Relaxed structures: I-42d SiO2(101) on R-3m RbPrSe2(10-14)

4 cells of SiO2(101) on 2 of RbPrSe2(10-14), with [10-1] along [1-210]; the film is strained by −0.3% and −3.8% in the plane and −0.4% along its normal. The learned potential PET-MAD placed the film on the substrate, for up to three pairs of terminations. DFT then relaxed up to 6 Å on each side of the interface, with the rest of the substrate held and the rest of the film rigid, and the same atoms of each slab alone.

The interface (80 O, 12 Pr, 12 Rb, 24 Se and 40 Si atoms), relaxed in r2SCAN+rVV10:
168
Lattice="8.7556 0 0 0 9.3979 0 0 0 51.2" pbc="T T F"
Se 0.003 1.775 6.611
Se 4.381 1.775 6.611
Rb 2.195 8.479 6.675
Rb 6.572 8.479 6.675
Pr 2.188 3.685 6.993
Pr 6.566 3.685 6.993
Se 0 5.785 7.002
Se 4.378 5.785 7.002
Se 2.189 3.831 9.903
Se 6.567 3.831 9.903
Rb 0.001 1.173 10.005
Rb 4.379 1.173 10.005
Pr 4.376 5.929 9.995
Pr 8.754 5.929 9.995
Se 2.185 7.962 10.191
Se 6.563 7.962 10.191
Se 0 5.931 13.05
Se 4.378 5.931 13.05
Rb 2.189 3.28 13.242
Rb 6.567 3.28 13.242
Pr 2.189 7.979 13.242
Pr 6.567 7.979 13.242
Se 0 0.629 13.435
Se 4.378 0.629 13.435
Se 2.189 7.97 16.246
Se 6.567 7.97 16.246
Pr 0 0.62 16.438
Pr 4.378 0.62 16.438
Rb 0 5.319 16.438
Rb 4.378 5.319 16.438
Se 2.189 2.668 16.631
Se 6.567 2.668 16.631
Se 4.396 0.613 19.434
Se 8.72 0.611 19.435
Rb 2.18 7.307 19.436
Pr 6.561 2.643 19.519
Pr 2.167 2.694 19.661
Rb 6.581 7.369 19.883
Se 4.453 4.657 20.041
Se 8.648 4.635 20.068
Se 2.186 2.535 22.478
Se 2.111 6.749 22.484
Rb 4.314 9.358 22.995
Pr 4.008 4.744 23.1
Rb 0.115 9.352 23.072
Pr 0.324 4.66 23.223
Se 6.531 2.67 23.459
Se 6.564 6.726 23.699
O 2.266 9.306 24.536
O 2.224 4.567 24.678
Si 6.646 3.024 25.683
O 7.837 4.157 25.836
Si 6.657 7.607 25.788
O 7.788 8.776 25.846
Si 2.309 0.626 25.906
O 3.328 1.917 25.946
O 3.355 6.569 25.954
Si 2.314 5.341 26.073
O 5.244 3.627 26.256
O 5.257 8.27 26.259
O 0.853 1.227 26.4
O 0.856 5.935 26.475
O 7.048 1.761 26.609
Si 8.191 0.62 26.829
Si 3.868 3.035 26.948
Si 8.194 5.322 26.933
O 7.057 6.462 26.872
Si 3.851 7.769 26.924
O 2.841 9.005 27.1
O 2.858 4.285 27.183
O 8.245 0.114 28.366
O 4.108 2.396 28.408
O 8.295 4.719 28.417
O 4.059 7.118 28.394
Si 8.463 0.641 29.884
O 0.815 1.814 29.914
Si 4.106 2.994 29.906
O 5.204 4.17 29.922
Si 8.466 5.338 29.907
O 0.812 6.515 29.908
Si 4.103 7.694 29.899
O 5.204 8.866 29.924
O 7.058 1.217 30.413
O 2.68 3.567 30.413
O 7.058 5.916 30.413
O 2.68 8.266 30.413
Si 5.639 0.644 30.929
O 4.541 1.819 30.909
Si 1.262 2.993 30.929
O 0.163 4.169 30.909
Si 5.639 5.343 30.929
O 4.541 6.518 30.909
Si 1.262 7.692 30.929
O 0.163 8.868 30.909
O 5.706 0.07 32.436
O 1.328 2.419 32.436
O 5.706 4.769 32.436
O 1.328 7.118 32.436
Si 5.768 0.643 33.944
Si 1.39 2.993 33.944
Si 5.768 5.342 33.944
Si 1.39 7.691 33.944
O 6.866 1.818 33.967
O 2.488 4.168 33.967
O 6.866 6.517 33.967
O 2.488 8.867 33.967
O 4.348 1.217 34.457
O 8.726 3.567 34.457
O 4.348 5.916 34.457
O 8.726 8.266 34.457
Si 2.93 0.644 34.973
O 1.831 1.819 34.954
Si 7.308 2.993 34.973
O 6.209 4.169 34.954
Si 2.93 5.343 34.973
O 1.831 6.518 34.954
Si 7.308 7.692 34.973
O 6.209 8.868 34.954
O 2.997 0.07 36.481
O 7.374 2.419 36.481
O 2.997 4.769 36.481
O 7.374 7.118 36.481
Si 3.058 0.643 37.989
O 4.157 1.818 38.011
Si 7.436 2.993 37.989
O 8.534 4.168 38.011
Si 3.058 5.342 37.989
O 4.157 6.517 38.011
Si 7.436 7.691 37.989
O 8.534 8.867 38.011
O 1.639 1.217 38.502
O 6.016 3.567 38.502
O 1.639 5.916 38.502
O 6.016 8.266 38.502
Si 0.22 0.644 39.018
O 7.877 1.819 38.998
Si 4.598 2.993 39.018
O 3.499 4.169 38.998
Si 0.22 5.343 39.018
O 7.877 6.518 38.998
Si 4.598 7.692 39.018
O 3.499 8.868 38.998
O 0.288 0.093 40.532
O 0.288 4.792 40.532
O 4.724 2.454 40.561
O 4.724 7.153 40.561
O 5.708 4.417 41.911
O 5.708 9.116 41.911
Si 0.488 0.68 42.029
O 1.483 1.917 42.023
Si 4.564 3.237 41.98
Si 0.488 5.379 42.029
O 1.483 6.616 42.023
Si 4.564 7.936 41.98
Si 6.232 1.084 42.439
O 3.173 3.804 42.395
Si 6.232 5.783 42.439
O 3.173 8.504 42.395
O 7.751 1.36 42.457
O 7.751 6.059 42.457
O 5.241 2.15 43.028
O 5.241 6.849 43.028
O 0.715 4.192 43.06
O 0.715 8.89 43.06
Si 1.888 3.035 43.202
Si 1.888 7.734 43.202
O 2.247 2.454 44.574
O 2.247 7.153 44.574

The strained slab of I-42d SiO2(101) alone (80 O and 40 Si atoms), relaxed in r2SCAN+rVV10:
120
Lattice="8.7556 0 0 0 9.3979 0 0 0 33.6" pbc="T T F"
O 2.09 4.582 6.788
O 2.09 9.28 6.788
Si 2.358 0.618 8.091
Si 2.358 5.317 8.091
O 3.47 1.835 8.219
O 3.47 6.534 8.219
O 7.851 4.224 8.253
O 7.851 8.923 8.253
Si 6.74 3.214 8.694
O 5.258 3.638 8.744
Si 6.74 7.913 8.694
O 5.258 8.337 8.744
O 1.019 1.371 8.841
O 1.019 6.07 8.841
Si 8.419 0.714 9.24
O 7.171 1.801 9.186
Si 3.752 3.019 9.227
Si 8.419 5.413 9.24
O 7.171 6.5 9.186
Si 3.752 7.718 9.227
O 2.806 4.288 9.367
O 2.806 8.988 9.367
O 8.311 0.059 10.721
O 4.02 2.405 10.718
O 8.311 4.758 10.721
O 4.02 7.104 10.718
Si 8.457 0.627 12.24
O 0.791 1.806 12.24
Si 4.08 2.974 12.216
Si 8.457 5.325 12.24
O 0.791 6.505 12.24
Si 4.08 7.673 12.216
O 5.199 4.141 12.252
O 5.199 8.84 12.252
O 7.041 1.199 12.742
O 2.663 3.549 12.742
O 7.041 5.898 12.742
O 2.663 8.247 12.742
O 4.524 1.801 13.238
O 0.146 4.151 13.238
O 4.524 6.5 13.238
O 0.146 8.85 13.238
Si 5.622 0.626 13.258
Si 1.245 2.975 13.258
Si 5.622 5.324 13.258
Si 1.245 7.674 13.258
O 5.689 0.052 14.765
O 1.311 2.401 14.765
O 5.689 4.75 14.765
O 1.311 7.1 14.765
Si 5.751 0.625 16.274
O 6.849 1.8 16.296
Si 1.373 2.974 16.274
O 2.471 4.149 16.296
Si 5.751 5.324 16.274
O 6.849 6.499 16.296
Si 1.373 7.673 16.274
O 2.471 8.848 16.296
O 4.331 1.199 16.787
O 8.709 3.549 16.787
O 4.331 5.898 16.787
O 8.709 8.247 16.787
Si 2.913 0.626 17.302
O 1.814 1.801 17.283
Si 7.291 2.975 17.302
O 6.192 4.151 17.283
Si 2.913 5.324 17.302
O 1.814 6.5 17.283
Si 7.291 7.674 17.302
O 6.192 8.85 17.283
O 2.98 0.052 18.81
O 7.357 2.401 18.81
O 2.98 4.75 18.81
O 7.357 7.1 18.81
Si 3.041 0.625 20.318
O 4.139 1.8 20.34
Si 7.419 2.974 20.318
O 8.517 4.149 20.34
Si 3.041 5.324 20.318
O 4.139 6.499 20.34
Si 7.419 7.673 20.318
O 8.517 8.848 20.34
O 1.622 1.199 20.831
O 6 3.549 20.831
O 1.622 5.898 20.831
O 6 8.247 20.831
Si 0.203 0.626 21.347
O 7.86 1.801 21.327
Si 4.581 2.975 21.347
O 3.482 4.151 21.327
Si 0.203 5.324 21.347
O 7.86 6.5 21.327
Si 4.581 7.674 21.347
O 3.482 8.85 21.327
O 0.271 0.075 22.861
O 4.707 2.436 22.89
O 0.271 4.774 22.861
O 4.707 7.135 22.89
O 5.691 4.399 24.24
O 5.691 9.098 24.24
Si 4.547 3.218 24.309
Si 4.547 7.917 24.309
Si 0.471 0.661 24.358
O 1.466 1.899 24.352
Si 0.471 5.36 24.358
O 1.466 6.598 24.352
O 3.156 3.786 24.724
O 3.156 8.485 24.724
Si 6.215 1.066 24.768
O 7.734 1.342 24.786
Si 6.215 5.765 24.768
O 7.734 6.041 24.786
O 5.224 2.131 25.357
O 0.698 4.173 25.389
O 5.224 6.83 25.357
O 0.698 8.872 25.389
Si 1.871 3.017 25.531
Si 1.871 7.716 25.531
O 2.229 2.435 26.903
O 2.229 7.134 26.903

The interface (80 O, 12 Pr, 12 Rb, 24 Se and 40 Si atoms), relaxed in r2SCAN+rVV10:
168
Lattice="8.7556 0 0 0 9.3979 0 0 0 53.76" pbc="T T F"
Se 0.003 1.775 7.27
Se 4.381 1.775 7.27
Rb 2.195 8.479 7.334
Rb 6.572 8.479 7.334
Pr 2.188 3.685 7.652
Pr 6.566 3.685 7.652
Se 0 5.785 7.661
Se 4.378 5.785 7.661
Se 2.189 3.831 10.562
Se 6.567 3.831 10.562
Rb 0.001 1.173 10.664
Rb 4.379 1.173 10.664
Pr 4.376 5.929 10.654
Pr 8.754 5.929 10.654
Se 2.185 7.962 10.85
Se 6.563 7.962 10.85
Se 0 5.931 13.709
Se 4.378 5.931 13.709
Rb 2.189 3.28 13.901
Rb 6.567 3.28 13.901
Pr 2.189 7.979 13.901
Pr 6.567 7.979 13.901
Se 0 0.629 14.094
Se 4.378 0.629 14.094
Se 2.189 7.97 16.905
Se 6.567 7.97 16.905
Pr 0 0.62 17.097
Pr 4.378 0.62 17.097
Rb 0 5.319 17.097
Rb 4.378 5.319 17.097
Se 2.189 2.668 17.29
Se 6.567 2.668 17.29
Se 0.04 0.618 20.059
Se 4.352 0.622 20.079
Pr 2.208 2.634 20.16
Rb 6.52 7.34 20.216
Pr 6.543 2.685 20.325
Se 0.099 4.673 20.62
Rb 2.267 7.369 20.581
Se 4.288 4.604 20.899
Se 6.697 2.481 23.132
Se 6.636 6.776 23.339
Rb 0.184 9.362 23.374
Pr 8.614 4.713 23.651
Pr 4.952 4.62 24.002
Se 2.339 6.706 24.384
Se 2.261 2.657 24.518
Rb 4.774 9.391 24.88
O 7.297 0.136 25.382
O 6.894 4.412 25.428
O 0.483 5.149 26.277
Si 1.235 6.602 26.368
Si 1.294 2.068 26.5
O 8.753 7.591 26.545
O 0.933 0.497 26.573
Si 7.904 4.248 26.647
Si 8.201 9.137 26.573
O 8.613 2.794 26.712
O 2.278 6.709 27.619
O 2.339 2.36 27.729
O 7.197 4.62 28.041
O 7.417 9.335 28.004
Si 2.563 6.469 29.201
Si 2.559 1.842 29.254
O 3.792 0.807 29.378
O 7.872 2.54 29.42
O 3.8 5.446 29.375
O 7.878 7.214 29.393
Si 7.097 8.618 29.396
Si 7.024 3.893 29.473
O 5.534 8.321 29.679
O 1.245 1.102 29.83
O 5.489 3.521 29.765
O 1.253 5.79 29.867
O 2.964 7.817 30.002
O 2.906 3.111 30.187
Si 4.116 4.168 30.306
Si 4.147 8.898 30.267
Si 8.554 1.495 30.424
Si 8.55 6.197 30.426
O 7.645 0.175 30.592
O 7.612 4.891 30.601
O 8.669 2.22 31.856
O 4.291 4.57 31.856
O 8.669 6.919 31.856
O 4.291 9.269 31.856
O 1.073 0.472 33.386
Si 8.73 1.647 33.364
O 5.451 2.821 33.386
Si 4.353 3.996 33.364
O 1.073 5.171 33.386
Si 8.73 6.346 33.364
O 5.451 7.52 33.386
Si 4.353 8.695 33.364
O 7.311 1.073 33.877
O 2.933 3.422 33.877
O 7.311 5.772 33.877
O 2.933 8.121 33.877
O 4.794 0.471 34.373
Si 5.892 1.646 34.393
O 0.416 2.82 34.373
Si 1.514 3.996 34.393
O 4.794 5.17 34.373
Si 5.892 6.345 34.393
O 0.416 7.519 34.373
Si 1.514 8.695 34.393
O 5.959 2.22 35.9
O 1.581 4.57 35.9
O 5.959 6.919 35.9
O 1.581 9.269 35.9
O 7.119 0.472 37.43
Si 6.021 1.647 37.408
O 2.741 2.821 37.43
Si 1.643 3.996 37.408
O 7.119 5.171 37.43
Si 6.021 6.346 37.408
O 2.741 7.52 37.43
Si 1.643 8.695 37.408
O 4.601 1.073 37.921
O 0.223 3.422 37.921
O 4.601 5.772 37.921
O 0.223 8.121 37.921
O 2.084 0.471 38.417
Si 3.183 1.646 38.437
O 6.462 2.82 38.417
Si 7.561 3.996 38.437
O 2.084 5.17 38.417
Si 3.183 6.345 38.437
O 6.462 7.519 38.417
Si 7.561 8.695 38.437
O 3.249 2.22 39.945
O 7.627 4.57 39.945
O 3.249 6.919 39.945
O 7.627 9.269 39.945
O 8.616 2.482 41.238
O 8.616 7.181 41.238
Si 7.663 3.767 41.341
Si 7.663 8.466 41.341
O 4.428 0.545 41.54
Si 3.289 1.693 41.479
O 4.428 5.244 41.54
Si 3.289 6.392 41.479
O 6.189 3.279 41.786
O 6.189 7.978 41.786
O 1.895 1.032 41.962
O 1.895 5.731 41.962
Si 0.397 1.456 42.381
Si 4.89 3.992 42.412
Si 0.397 6.155 42.381
Si 4.89 8.691 42.412
O 8.179 0.118 42.486
O 3.715 2.886 42.512
O 8.179 4.817 42.486
O 3.715 7.585 42.512
O 0.311 2.201 43.79
O 0.311 6.9 43.79
O 5.437 4.632 43.859
O 5.437 9.331 43.859
Si 6.754 4.262 44.68
Si 6.754 8.961 44.68
O 6.92 2.78 45.109
O 6.92 7.478 45.109
O 7.782 0.521 45.332
Si 8.469 2.037 45.338
O 7.782 5.22 45.332
Si 8.469 6.736 45.338
O 0.648 2.43 46.482
O 0.648 7.129 46.482

The strained slab of I-42d SiO2(101) alone (80 O and 40 Si atoms), relaxed in r2SCAN+rVV10:
120
Lattice="8.7556 0 0 0 9.3979 0 0 0 34.56" pbc="T T F"
O 7.475 0.615 6.754
O 7.478 5.324 6.76
O 0.193 3.205 7.948
O 0.196 7.906 7.948
Si 7.958 4.562 7.968
Si 7.958 9.259 7.966
O 0.239 0.705 9.046
Si 0.685 2.208 9.028
O 0.241 5.406 9.048
Si 0.688 6.909 9.029
O 6.854 4.125 9.182
O 6.855 8.821 9.181
O 2.216 2.272 9.563
O 2.217 6.973 9.564
O 3.881 0.343 10.732
O 8.458 2.686 10.685
Si 7.161 3.849 10.694
O 3.882 5.042 10.732
O 8.459 7.386 10.685
Si 7.161 8.547 10.693
Si 2.784 1.522 10.89
Si 2.785 6.221 10.891
O 5.841 3.308 11.452
O 5.841 8.008 11.452
O 1.479 0.901 11.641
O 1.48 5.6 11.642
O 7.665 0.342 11.678
O 7.666 5.041 11.679
Si 0.005 1.492 11.848
Si 4.373 3.917 11.801
Si 0.006 6.191 11.848
Si 4.373 8.616 11.801
O 3.368 2.668 11.852
O 3.368 7.367 11.853
O 8.671 2.233 13.278
O 4.293 4.583 13.278
O 8.671 6.932 13.278
O 4.293 9.282 13.278
O 1.075 0.485 14.808
Si 8.732 1.66 14.786
O 5.453 2.834 14.808
Si 4.354 4.01 14.786
O 1.075 5.184 14.808
Si 8.732 6.359 14.786
O 5.453 7.533 14.808
Si 4.354 8.708 14.786
O 7.313 1.086 15.299
O 2.935 3.435 15.299
O 7.313 5.785 15.299
O 2.935 8.134 15.299
O 4.796 0.484 15.795
Si 5.894 1.659 15.815
O 0.418 2.833 15.795
Si 1.516 4.009 15.815
O 4.796 5.183 15.795
Si 5.894 6.358 15.815
O 0.418 7.532 15.795
Si 1.516 8.708 15.815
O 5.961 2.233 17.322
O 1.583 4.583 17.322
O 5.961 6.932 17.322
O 1.583 9.282 17.322
Si 6.023 1.66 18.83
Si 1.645 4.01 18.83
Si 6.023 6.359 18.83
Si 1.645 8.708 18.83
O 7.121 0.485 18.852
O 2.743 2.834 18.852
O 7.121 5.184 18.852
O 2.743 7.533 18.852
O 4.603 1.086 19.343
O 0.225 3.435 19.343
O 4.603 5.785 19.343
O 0.225 8.134 19.343
O 2.086 0.484 19.839
O 6.464 2.833 19.839
O 2.086 5.183 19.839
O 6.464 7.532 19.839
Si 3.185 1.659 19.859
Si 7.562 4.009 19.859
Si 3.185 6.358 19.859
Si 7.562 8.708 19.859
O 3.251 2.233 21.367
O 7.629 4.583 21.367
O 3.251 6.932 21.367
O 7.629 9.282 21.367
O 8.617 2.495 22.66
O 8.617 7.194 22.66
Si 7.665 3.78 22.763
Si 7.665 8.479 22.763
Si 3.291 1.706 22.901
Si 3.291 6.405 22.901
O 4.43 0.558 22.962
O 4.43 5.257 22.962
O 6.191 3.292 23.208
O 6.191 7.991 23.208
O 1.897 1.045 23.384
O 1.897 5.744 23.384
Si 0.399 1.469 23.803
Si 4.892 4.005 23.834
Si 0.399 6.168 23.803
Si 4.892 8.704 23.834
O 8.181 0.131 23.908
O 3.717 2.899 23.934
O 8.181 4.83 23.908
O 3.717 7.598 23.934
O 0.313 2.214 25.212
O 0.313 6.913 25.212
O 5.439 4.646 25.281
O 5.439 9.345 25.281
Si 6.756 4.275 26.102
Si 6.756 8.974 26.102
O 6.921 2.793 26.531
O 6.921 7.491 26.531
O 7.783 0.534 26.754
Si 8.471 2.05 26.76
O 7.783 5.233 26.754
Si 8.471 6.749 26.76
O 0.65 2.443 27.904
O 0.65 7.142 27.904
